Relaxed structures from a DFT study of the aqueous equilibrium [LaCl(H2O)7]²⁺ ⇌ [LaCl(OH)(H2O)6]⁺ + H⁺

They can include metastable forms and fragments. Learned potentials proposed many of the starting structures.

A dissolved species (1 Cl, 16 H, 1 La and 8 O atoms, charge +2, singlet), relaxed in B3LYP-D4 in a continuum of water:
26
pbc="F F F"
La 0.06 -0.007 -0.007
Cl 1.738 -0.694 2.5
O 0.842 0.227 -2.513
O 2.368 1.301 0.11
O -1.142 -1.666 1.672
O -0.496 1.539 2.072
O -0.266 2.48 -0.878
O -1.135 -1.865 -1.468
O 1.763 -2.006 -0.393
O -2.522 0.508 -0.201
H 0.023 1.186 2.818
H 0.823 -0.592 -3.033
H -0.473 -1.859 2.354
H -0.823 -2.774 -1.335
H -3.093 0.028 0.419
H 2.311 -2.053 0.41
H -0.727 2.574 -1.727
H 2.282 2.267 0.073
H -1.388 -2.527 1.299
H -1.42 1.514 2.366
H -2.751 1.444 -0.085
H -2.1 -1.91 -1.38
H 2.753 1.105 0.983
H 1.723 0.606 -2.663
H -0.735 3.069 -0.267
H 2.387 -1.895 -1.128

A dissolved species (1 Cl, 14 H, 1 La and 7 O atoms, charge +2, singlet), relaxed in B3LYP-D4 in a continuum of water:
23
pbc="F F F"
La -0.284 0.229 -0.165
Cl -2.277 1.88 -1.434
O 0.465 -0.442 -2.594
O 1.732 0.303 1.555
O -1.381 -0.836 1.958
O -2.111 -1.4 -1.153
O -0.71 2.209 1.52
O 1.528 1.905 -1.065
O 0.62 -2.257 0.012
H 1.415 -0.432 -2.792
H 0.136 -1.285 -2.943
H 1.66 -0.299 2.312
H 2.617 0.146 1.189
H -1.137 -1.752 2.163
H -1.305 -0.353 2.796
H -2.369 -2.157 -0.602
H -2.942 -0.961 -1.397
H 0.06 2.522 2.022
H -1.139 3.008 1.175
H 1.775 2.624 -0.462
H 1.346 2.336 -1.915
H 1.345 -2.373 0.646
H 0.955 -2.615 -0.825

A dissolved species (1 Cl, 16 H, 1 La and 8 O atoms, charge +2, singlet), relaxed in B3LYP-D4 in a continuum of water:
26
pbc="F F F"
La -0.046 -0.051 0.012
Cl 0.656 -3.025 0.665
O -0.586 1.196 -2.233
O -1.557 -1.779 -1.301
O -2.531 0.861 0.059
O 1.584 -1.209 -1.744
O 1.876 -0.374 1.81
O 1.954 1.568 -0.648
O -1.318 -1.022 2.128
O -0.11 2.044 1.603
H -1.242 0.786 -2.82
H 0.176 1.398 -2.799
H -2.509 -1.692 -1.13
H -1.317 -2.667 -0.984
H -2.667 1.769 -0.255
H -2.953 0.826 0.932
H 1.274 -1.211 -2.663
H 1.613 -2.145 -1.476
H 2.722 0.034 1.566
H 2.039 -1.335 1.81
H 2.714 1.103 -1.033
H 2.323 2.116 0.063
H -1.199 -0.527 2.955
H -0.928 -1.9 2.29
H 0.731 2.464 1.842
H -0.699 2.772 1.351

A dissolved species (1 Cl, 16 H, 1 La and 8 O atoms, charge +2, singlet), relaxed in B3LYP-D4 in a continuum of water:
26
pbc="F F F"
La 0.045 -0.01 -0.017
Cl -2.935 -1.035 -0.041
O -0.258 -2.531 -0.733
O -1.739 1.769 0.809
O -1.241 0.333 -2.305
O -0.782 -1.034 2.281
O 1.123 1.543 1.845
O 0.854 2.283 -1.063
O 1.842 -0.462 -1.897
O 2.117 -1.224 1.056
H -1.205 -2.716 -0.593
H 0.217 -3.181 -0.191
H -2.613 1.377 0.633
H -1.731 2.615 0.333
H -0.839 -0.11 -3.07
H -2.096 -0.114 -2.164
H -1.734 -1.205 2.166
H -0.716 -0.433 3.041
H 1.724 1.097 2.461
H 0.495 2.028 2.404
H 0.315 2.617 -1.798
H 0.92 3.021 -0.437
H 1.933 0.227 -2.573
H 1.718 -1.289 -2.39
H 1.919 -1.821 1.796
H 2.665 -1.745 0.448

A dissolved species (1 Cl, 14 H, 1 La and 7 O atoms, charge +2, singlet), relaxed in B3LYP-D4 in a continuum of water:
23
pbc="F F F"
La 0.074 0.097 -0.228
Cl 0.856 2.657 -1.342
O -2.072 1.602 -0.189
O 2.124 -0.471 -1.776
O 1.996 1.022 1.308
O -0.845 -0.004 2.255
O -0.892 -0.191 -2.668
O -1.825 -1.72 -0.099
O 1.222 -2.02 0.814
H -0.254 -0.442 2.888
H 2.814 -1.026 -1.38
H -2.406 -1.665 0.676
H 2.272 1.931 1.11
H -1.925 2.558 -0.268
H -1.709 0.3 -2.851
H -2.42 -1.788 -0.862
H 0.647 -2.648 1.28
H -0.29 0.04 -3.394
H 1.832 1.001 2.264
H -2.7 1.494 0.544
H 2.592 0.292 -2.154
H 1.973 -1.869 1.41
H -1.065 0.849 2.663

A dissolved species (1 Cl, 16 H, 1 La and 8 O atoms, charge +2, singlet), relaxed in B3LYP-D4 in a continuum of water:
26
pbc="F F F"
La 0.027 -0.032 0.021
Cl -1.866 2.39 -0.737
O 0.723 -0.663 2.486
O 2.656 0.043 0.222
O 0.542 2.23 1.29
O -1.733 -0.553 -1.888
O -2.226 0.121 1.418
O 0.927 1.511 -1.927
O 1.083 -1.745 -1.683
O -0.771 -2.482 0.598
H 0.713 0.075 3.117
H 0.19 -1.36 2.9
H 3.003 0.143 1.123
H 3.094 0.736 -0.299
H -0.045 2.887 0.873
H 1.442 2.571 1.168
H -2.316 -1.311 -1.721
H -2.318 0.225 -1.925
H -2.632 0.956 1.118
H -2.113 0.218 2.377
H 1.107 1.055 -2.764
H 0.201 2.133 -2.119
H 0.642 -1.819 -2.544
H 2.024 -1.622 -1.885
H -0.664 -3.135 -0.112
H -1.691 -2.571 0.893

A dissolved species (1 Cl, 12 H, 1 La and 6 O atoms, charge +2, singlet), relaxed in B3LYP-D4 in a continuum of water:
20
pbc="F F F"
La 0.468 0 -0.051
Cl 3.303 -0.188 0.166
O -1.605 -0.742 1.373
O 0.725 -2.558 0.319
O 1.266 1.068 -2.282
O -1.055 2.122 -0.05
O -1.149 -0.851 -1.914
O 1 1.238 2.183
H -1.817 -1.512 -1.674
H 0.323 1.227 2.88
H 1.533 -3.024 0.05
H 2.101 1.563 -2.305
H -1.227 2.552 0.804
H -2.197 -0.032 1.67
H -1.922 2.055 -0.482
H -0.009 -3.129 0.043
H 1.84 1.056 2.633
H -0.761 -1.166 -2.746
H 0.629 1.609 -2.775
H -1.445 -1.289 2.158

A dissolved species with 12 outer waters (1 Cl, 38 H, 1 La and 19 O atoms, charge +2, singlet), relaxed in B3LYP-D4 in a continuum of water:
59
pbc="F F F"
La -0.802 0.454 0.347
Cl -3.353 2.027 0.491
O -1.265 0.364 -2.244
O 1.659 0.129 1.342
O -1.263 -0.605 2.738
O -2.723 -1.378 -0.016
O -0.439 2.43 2.043
O 0.565 2.268 -0.818
O 0.267 -1.864 -0.427
H -0.484 0.678 -2.759
H -1.419 -0.564 -2.517
H 1.609 -0.565 2.045
H 2.219 -0.252 0.627
H -1.782 -1.439 2.658
H -0.406 -0.89 3.128
H -2.723 -2.031 0.723
H -3.66 -1.084 -0.128
H 0.464 2.508 2.423
H -1.064 2.34 2.792
H 1.217 2.904 -0.436
H 0.828 2.088 -1.753
H 1.211 -1.717 -0.683
H -0.21 -2.203 -1.214
O 2.871 -1.172 -0.775
H 3.554 -1.833 -0.587
H 3.1 -0.786 -1.655
O 2.276 2.448 2.56
H 2.811 2.379 3.364
H 2.232 1.541 2.163
O 1.003 3.188 -5.469
H 1.028 2.763 -6.342
H 1.773 3.778 -5.466
O 3.343 -0.091 -3.256
H 4.149 0.446 -3.332
H 3.433 -0.771 -3.944
O 2.312 4.028 0.337
H 2.447 3.545 1.186
H 3.183 4.047 -0.087
O 1.192 -1.731 3.271
H 1.731 -1.972 4.039
H 0.96 -2.569 2.802
O -1.674 -2.385 -2.302
H -2.244 -2.197 -1.516
H -2.092 -3.108 -2.792
O 1.006 1.421 -3.355
H 1.027 2.035 -4.126
H 1.832 0.89 -3.395
O 0.201 -3.662 1.621
H 0.263 -3.09 0.813
H 0.59 -4.516 1.382
O -2.613 1.649 3.675
H -2.201 0.773 3.498
H -3.113 1.826 2.854
O -2.393 -3.027 2.135
H -2.982 -3.651 2.584
H -1.524 -3.48 2.006
O -5.211 -0.315 -0.406
H -5.878 -0.543 0.26
H -4.837 0.544 -0.108

A dissolved species with 12 outer waters (1 Cl, 38 H, 1 La and 19 O atoms, charge +2, singlet), relaxed in B3LYP-D4 in a continuum of water:
59
pbc="F F F"
La -0.039 0.442 -0.156
Cl -1.873 2.353 -1.585
O 1.098 -0.234 -2.418
O 1.588 0.474 1.925
O -1.547 -0.479 1.753
O -1.835 -0.88 -1.478
O -0.608 2.625 1.329
O 1.943 2.12 -0.74
O 0.823 -2.058 0.091
H 2.066 -0.173 -2.275
H 0.928 -1.19 -2.584
H 1.114 0.247 2.759
H 2.288 -0.2 1.769
H -1.567 -1.462 1.727
H -1.125 -0.272 2.62
H -2.253 -1.73 -1.173
H -2.556 -0.316 -1.797
H 0.269 3.045 1.502
H -1.08 3.217 0.719
H 2.106 2.713 0.024
H 1.645 2.688 -1.503
H 1.762 -1.978 0.381
H 0.844 -2.48 -0.805
O -1.164 -3.215 1.493
H -0.312 -2.947 1.066
H -0.946 -3.854 2.187
O 2.021 3.159 1.8
H 2.076 2.209 2.059
H 2.521 3.668 2.455
O -1.266 2.655 4.037
H -1.178 2.706 3.057
H -2.22 2.632 4.206
O 3.347 -1.341 0.857
H 3.645 -0.843 0.055
H 4.108 -1.85 1.173
O -0.136 0.194 4.022
H -0.149 -0.296 4.857
H -0.541 1.082 4.201
O -1.567 -4.329 -2.834
H -2.105 -3.992 -2.073
H -2.057 -4.066 -3.627
O 1.13 6.186 -2.859
H 0.852 6.616 -2.035
H 0.589 6.607 -3.546
O 3.687 0.17 -1.385
H 3.224 1.006 -1.129
H 4.515 0.434 -1.813
O 0.88 3.426 -2.824
H 0.929 4.41 -2.822
H -0.041 3.208 -2.57
O -2.814 -3.248 -0.668
H -3.771 -3.304 -0.432
H -2.305 -3.378 0.167
O -5.504 -3.381 -0.087
H -5.8 -2.648 0.476
H -5.746 -4.179 0.409
O 0.741 -2.972 -2.478
H -0.097 -3.475 -2.667
H 1.465 -3.52 -2.817

A dissolved species (1 Cl, 15 H, 1 La and 8 O atoms, charge +1, singlet), relaxed in B3LYP-D4 in a continuum of water:
25
pbc="F F F"
La 0.143 0.078 0.062
Cl 2.715 1.606 0.473
O -2.106 0.352 1.491
O 2.194 -1.591 0.371
O 0.791 0.327 2.64
O 0.483 0.84 -2.252
O 0.468 -1.755 -2.073
O -2.022 0.687 -1.537
O -0.97 -2.255 0.62
O -0.266 2.687 0.528
H -2.8 0.734 0.929
H -2.011 0.975 2.23
H 2.996 -1.041 0.402
H 2.253 -2.086 -0.463
H 1.674 0.737 2.611
H 0.908 -0.5 3.135
H 1.119 1.521 -2.508
H 0.558 -0.86 -2.501
H -0.358 -2.128 -2.416
H -2.48 -0.077 -1.92
H -1.269 0.887 -2.152
H -0.406 -3.04 0.535
H -1.376 -2.324 1.499
H -0.847 3.125 -0.115
H 0.608 3.099 0.411

A dissolved species (1 Cl, 13 H, 1 La and 7 O atoms, charge +1, singlet), relaxed in B3LYP-D4 in a continuum of water:
22
pbc="F F F"
La -0.133 -0.21 -0.435
Cl 1.049 -0.699 -3.08
O -0.687 1.657 1.358
O 2.092 -0.244 1.004
O -2.326 -1.064 0.009
O 1.19 2.039 -1.035
O 0.612 -2.732 -0.675
O -1.684 1.32 -1.954
O -0.686 -1.512 1.976
H -0.074 2.406 1.428
H -0.792 1.327 2.265
H 1.987 -0.537 1.923
H 2.566 0.601 1.059
H -3.131 -0.529 -0.016
H 1.734 2.4 -0.316
H 1.795 1.948 -1.789
H 1.155 -3.112 0.035
H 1.149 -2.8 -1.483
H -2.56 1.501 -1.579
H -1.313 2.191 -2.168
H -0.398 -2.437 2.007
H -1.543 -1.513 1.466

A dissolved species (1 Cl, 11 H, 1 La and 6 O atoms, charge +1, singlet), relaxed in B3LYP-D4 in a continuum of water:
19
pbc="F F F"
La 0.06 -0.146 -0.646
Cl 1.337 2.277 -1.736
O 0.457 -2.101 1.094
O 0.156 1.202 1.69
O -2.234 -0.701 0.514
O 0.198 -1.632 -2.37
O -1.786 1.473 -1.62
O 2.673 -0.156 -0.14
H 3.022 0.721 -0.376
H 1.155 -2.734 0.864
H -2.556 1.683 -1.067
H -2.184 -1.248 1.314
H 0.343 -2.301 -3.047
H 0.66 2.029 1.737
H -0.696 1.401 2.107
H 2.945 -0.305 0.779
H -2.839 0.026 0.735
H -1.374 2.328 -1.83
H 0.663 -1.816 1.999

A dissolved species (1 Cl, 13 H, 1 La and 7 O atoms, charge +1, singlet), relaxed in B3LYP-D4 in a continuum of water:
22
pbc="F F F"
La -0.19 0.194 -0.052
Cl 2.063 1.083 -1.829
O 2.11 -0.222 1.172
O -2.464 -0.994 -0.642
O 0.647 -1.913 -1.431
O -1.046 0.582 2.147
O -0.571 -1.944 1.686
O 0.41 2.752 0.341
O -1.22 1.398 -2.174
H -0.682 1.227 2.769
H 0.737 -2.755 -0.957
H 2.839 0.228 0.712
H 0.617 3.002 1.256
H -0.759 -1.137 2.238
H -1.839 0.875 -2.708
H -2.705 -1.078 -1.579
H -0.502 1.644 -2.782
H 0.262 -2.305 2.025
H 2.165 0.07 2.096
H 1.508 -1.761 -1.855
H -2.598 -1.877 -0.262
H 1.219 2.931 -0.169

A dissolved species (1 Cl, 11 H, 1 La and 6 O atoms, charge +1, singlet), relaxed in B3LYP-D4 in a continuum of water:
19
pbc="F F F"
La 0.143 -0.064 0.034
Cl 0.839 1.207 2.593
O 2.161 -1.661 -0.582
O -0.179 -2.389 1.241
O -0.592 2.474 -0.178
O 2.022 1.272 -1.275
O -1.337 -0.356 -1.711
O -2.058 0.043 1.529
H -1.068 -2.582 1.579
H 2.578 0.805 -1.919
H 2.039 -2.62 -0.5
H -1.907 0.625 2.292
H -0.554 2.949 0.668
H -2.213 -0.067 -1.996
H 2.618 -1.532 -1.429
H 1.73 2.081 -1.725
H -1.492 2.621 -0.512
H -2.846 0.399 1.088
H 0.115 -3.204 0.803

A dissolved species with 12 outer waters (1 Cl, 37 H, 1 La and 19 O atoms, charge +1, singlet), relaxed in B3LYP-D4 in a continuum of water:
58
pbc="F F F"
La 0.017 -0.58 -0.927
Cl 1.351 -0.585 -3.613
O -1.2 1.036 0.765
O 2.196 -0.458 0.617
O -2.096 -1.794 -0.738
O 1.463 1.729 -0.89
O 0.785 -2.999 -1.315
O -1.623 0.826 -2.387
O -0.709 -2.085 1.46
H -0.956 1.979 0.615
H -1.047 0.819 1.718
H 2.132 -0.427 1.612
H 2.398 0.458 0.345
H -2.895 -1.248 -0.757
H 0.877 2.426 -0.511
H 1.731 2.08 -1.766
H 0.61 -3.687 -0.632
H 1.689 -3.148 -1.682
H -2.444 0.921 -1.852
H -1.342 1.747 -2.602
H -0.373 -3.002 1.437
H -1.464 -2.081 0.807
O 1.777 2.509 -3.546
H 2.517 2.892 -4.043
H 1.728 1.562 -3.807
O 3.264 -2.952 -2.499
H 2.909 -2.177 -2.979
H 3.748 -2.568 -1.727
O 2.009 -0.238 3.295
H 2.25 -1.042 3.778
H 1.028 -0.15 3.408
O -0.47 3.511 -0.11
H -0.675 3.654 -1.06
H -0.275 4.393 0.284
O -0.135 -4.709 0.613
H 0.143 -5.619 0.794
H -1.024 -4.763 0.17
O -3.65 0.919 -0.491
H -4.159 1.735 -0.372
H -2.883 0.995 0.125
O -0.735 3.39 -2.873
H 0.167 3.211 -3.23
H -1.181 3.945 -3.53
O -0.693 -0.045 3.208
H -0.793 -0.902 2.725
H -1.331 -0.056 3.959
O 0.082 5.979 0.981
H -0.432 6.173 1.782
H 1.007 6.069 1.259
O -2.458 -4.395 -0.73
H -3.273 -4.586 -0.243
H -2.389 -3.385 -0.753
O 4.372 -1.951 -0.195
H 5.117 -1.339 -0.286
H 3.621 -1.396 0.128
O -2.447 0.032 5.343
H -2.468 -0.794 5.852
H -3.367 0.167 5.065

A dissolved species with 12 outer waters (1 Cl, 37 H, 1 La and 19 O atoms, charge +1, singlet), relaxed in B3LYP-D4 in a continuum of water:
58
pbc="F F F"
La 0.094 -1.077 -0.396
Cl 1.972 -1.961 -2.597
O -1.013 0.976 0.839
O 2.122 -1.013 1.348
O -2.237 -1.81 -0.157
O 1.687 1.01 -0.927
O 0.642 -3.671 -0.314
O -1.11 0.05 -2.432
O -0.866 -2.177 2.012
H -0.352 1.713 0.878
H -1.154 0.73 1.789
H 2.205 -1.933 1.709
H 2.92 -0.867 0.795
H -2.878 -1.086 -0.205
H 1.566 1.678 -0.201
H 2.617 0.703 -0.872
H -0.074 -4.371 -0.318
H 1.186 -3.826 -1.106
H -1.896 0.496 -2.044
H -0.572 0.782 -2.813
H -0.606 -3.094 2.18
H -1.64 -2.199 1.379
O -0.976 0.169 3.463
H -0.04 0.464 3.52
H -0.921 -0.756 3.133
O 0.559 2.174 -3.067
H 1.134 1.786 -2.359
H 1.101 2.199 -3.87
O 3.983 -0.515 -0.661
H 3.641 -1.102 -1.37
H 4.936 -0.42 -0.813
O -1.278 -5.513 -0.363
H -1.543 -5.781 0.53
H -2.046 -4.989 -0.721
O 1.058 2.678 1.049
H 1.07 3.664 0.957
H 1.409 2.404 1.922
O -0.305 4.619 -1.986
H 0.022 3.78 -2.381
H -1.264 4.462 -1.812
O -2.997 1.459 -0.94
H -3.845 1.072 -0.673
H -2.377 1.307 -0.181
O 0.838 5.286 0.388
H 0.453 5.075 -0.505
H 1.659 5.767 0.205
O -3.154 -3.895 -1.4
H -2.846 -3.053 -0.918
H -4.062 -4.051 -1.101
O 2.057 -3.633 2.059
H 1.593 -3.8 1.204
H 2.889 -4.126 2
O -2.995 4.146 -1.502
H -3.301 4.617 -0.711
H -3.051 3.188 -1.266
O 1.694 1.005 3.174
H 1.941 0.263 2.568
H 2.353 0.997 3.883

A dissolved species with 12 outer waters (1 Cl, 39 H, 1 La and 20 O atoms, charge +1, singlet), relaxed in B3LYP-D4 in a continuum of water:
61
pbc="F F F"
La 0.73 -0.113 -0.187
Cl 3.655 1.059 -0.165
O -1.409 0.352 1.431
O 2.72 -1.923 -0.153
O 1.743 0.169 2.241
O 1.379 -0.119 -2.52
O 0.51 -2.488 -3.403
O -1.567 -0.016 -1.572
O -0.252 -2.481 0.642
O 0.321 2.469 -0.33
H -2.166 0.291 0.827
H -1.396 1.304 1.724
H 3.515 -1.366 -0.234
H 2.726 -2.552 -0.93
H 2.707 0.227 2.131
H 1.569 -0.6 2.858
H 2.314 0.028 -2.724
H 0.829 -1.585 -3.107
H -0.3 -2.649 -2.876
H -1.808 -0.969 -1.666
H -1.316 0.289 -2.478
H 0.472 -3.078 0.938
H -0.805 -2.361 1.448
H -0.11 2.856 -1.139
H 1.059 3.062 -0.048
O 1.201 2.753 3.219
H 0.277 2.924 2.947
H 1.355 1.817 2.961
O -1.707 -2.744 -1.646
H -2.459 -3.354 -1.614
H -1.241 -2.824 -0.778
O -1.263 2.993 1.881
H -0.774 2.973 1.026
H -2.181 3.282 1.657
O -3.334 2.084 -1.255
H -4.101 1.932 -1.828
H -2.814 1.245 -1.28
O 1.171 -1.944 3.794
H 0.197 -1.957 3.671
H 1.499 -2.656 3.2
O -0.466 1.055 -3.851
H -0.55 0.716 -4.753
H 0.36 0.619 -3.437
O -1.09 3.338 -2.465
H -1.952 3.053 -2.093
H -0.862 2.615 -3.095
O -1.497 -1.811 3.018
H -2.363 -2.06 3.373
H -1.603 -0.922 2.598
O 2.409 3.763 0.891
H 2.978 3.007 0.63
H 2.044 3.492 1.767
O 2.603 -3.663 -2.183
H 2.368 -4.542 -1.849
H 1.793 -3.336 -2.663
O 1.991 -3.669 1.774
H 2.394 -4.549 1.726
H 2.489 -3.094 1.145
O -3.8 3.553 1.018
H -3.711 2.978 0.22
H -4.48 3.128 1.562

A dissolved species with 12 outer waters (1 Cl, 39 H, 1 La and 20 O atoms, charge +1, singlet), relaxed in B3LYP-D4 in a continuum of water:
61
pbc="F F F"
La 0.687 0.6 -0.041
Cl 3.447 2.159 0.514
O -1.458 0.613 1.546
O 2.875 -0.879 -0.051
O 1.598 0.59 2.502
O 1.574 1.402 -2.16
O 1.413 -0.777 -3.687
O -1.418 0.931 -1.698
O -0.231 -1.827 -0.497
O 0.421 3.13 0.636
H -2.165 1.18 1.163
H -1.254 0.971 2.448
H 3.572 -0.196 -0.038
H 3.02 -1.429 -0.865
H 2.384 1.158 2.374
H 1.958 -0.327 2.653
H 2.471 1.755 -2.069
H 1.489 0.061 -3.138
H 0.482 -1.062 -3.579
H -1.523 0.118 -2.246
H -1.145 1.645 -2.324
H 0.382 -2.601 -0.536
H -0.858 -2.031 0.245
H -0.205 3.625 0.031
H 1.313 3.49 0.484
O -0.246 2.964 -3.086
H 0.567 2.415 -2.801
H -0.237 3.017 -4.053
O 1.448 -3.992 -0.604
H 1.05 -4.727 -1.094
H 2.065 -3.552 -1.241
O -0.568 1.481 3.965
H -0.545 2.453 3.799
H 0.299 1.167 3.622
O -1.253 -1.48 -2.967
H -1.945 -2.082 -3.277
H -0.978 -1.796 -2.069
O -0.346 4.117 3.128
H -0.087 3.811 2.227
H -1.185 4.585 3.001
O -1.394 4.283 -0.946
H -2.13 3.696 -0.671
H -1.077 3.91 -1.8
O -3.105 2.195 -0.031
H -2.68 1.649 -0.739
H -4.061 2.095 -0.148
O 2.941 -2.419 -2.253
H 2.385 -1.851 -2.865
H 3.751 -2.642 -2.735
O 2.626 -1.899 2.533
H 2.834 -1.709 1.593
H 1.884 -2.55 2.487
O -1.721 -2.123 1.726
H -2.648 -2.453 1.674
H -1.768 -1.14 1.772
O 0.572 -3.712 2.16
H -0.248 -3.18 2.07
H 0.85 -3.896 1.241
O -4.274 -3.16 1.576
H -4.83 -2.925 2.336
H -4.777 -2.853 0.804
